Ge6As4SbP (Cm)

Ge6As4SbP was modelled from Ge3As2P (C2/m; itself a constructed crystal) by replacing 50% of the P by Sb in an ordered pattern.

How was it computed?
VASP relaxed the cell in HSE06+D3, with PBE PAW potentials (P, Ge_d, As, Sb_GW), a 500 eV cutoff, Gaussian smearing of 0.02 eV, 25% exact exchange screened at 0.2 1/Å, and energies, forces and stresses corrected to twice the k-points along each axis by r2SCAN's change. A copy was also relaxed with r2SCAN+D3(BJ) (VASP).

Computing times, on virtual CPUs of a shared Intel Xeon server
Method | k-points | One run
HSE06+D3 (VASP) | 3×3×2 | not given
r2SCAN+D3(BJ) (VASP) | 6×6×3 | not given
r2SCAN (VASP) | 6×6×3 | not given
TASK (GPAW) | 6×6×3 | 13 min on 4 CPUs
HSEsol (VASP) | 4×4×2 | not given
One run is the wall time to compute the 12-atom cell from scratch, at fixed geometry with those k-points, plus any analysis of its bands, orbitals and charges, which differs between methods. Semilocal runs correct the energies, forces and stresses of HSE06+D3 (VASP) for a coarse k-mesh, and a single run's time leaves them out.

Spin-orbit coupling is left out of the properties listed below, though the crystal holds Sb. The formation energy's elemental references include orthorhombic P. HSE06+D3 (VASP): In tests on layered crystals, this functional mostly had a layer's own lattice within 1%, but put the layers 2 to 3% too far apart. The HSE06+D3 k-mesh is coarse, which can put its gap about 0.1 eV off.

Where are the atoms?
{"space_group": "Cm (No. 8)", "abc_angstrom": [16.255, 3.799, 9.743], "angles": [90, 103.99, 90], "sites": [["Sb", "2a", 0.6499, 0, 0.694], ["P", "2a", 0.332, 0, 0.3308], ["Ge", "2a", 0.9389, 0, 0.9027], ["Ge", "2a", 0.0741, 0, 0.0839], ["Ge", "2a", 0.7414, 0, 0.2976], ["Ge", "2a", 0.2619, 0, 0.7207], ["Ge", "2a", 0.6236, 0, 0.4142], ["Ge", "2a", 0.3657, 0, 0.5766], ["As", "2a", 0.9608, 0, 0.66], ["As", "2a", 0.033, 0, 0.3127], ["As", "2a", 0.6636, 0, 0.0496], ["As", "2a", 0.3553, 0, 0.9571]]}

What does the calculation predict?
Method | Band gap (eV) | Formation energy (eV/atom) | Volume per atom (Å³)
HSE06+D3 | 0.93 | n/a | 24.33
r2SCAN+D3(BJ) | 0.49 | −0.013 | 23.76

Rev-vdW-DF2 in the program Quantum ESPRESSO disagrees on the band gap, giving 0.13 eV.

What is known of its stability?
At 0 K, the machine-learned potential PET-OMat-S+D3(BJ) finds no imaginary vibration in a supercell of 24 atoms. Its HSE06+D3 energy of mixing from Ge3As2P and Ge3As2Sb in the C2/m structure is +5 meV/atom.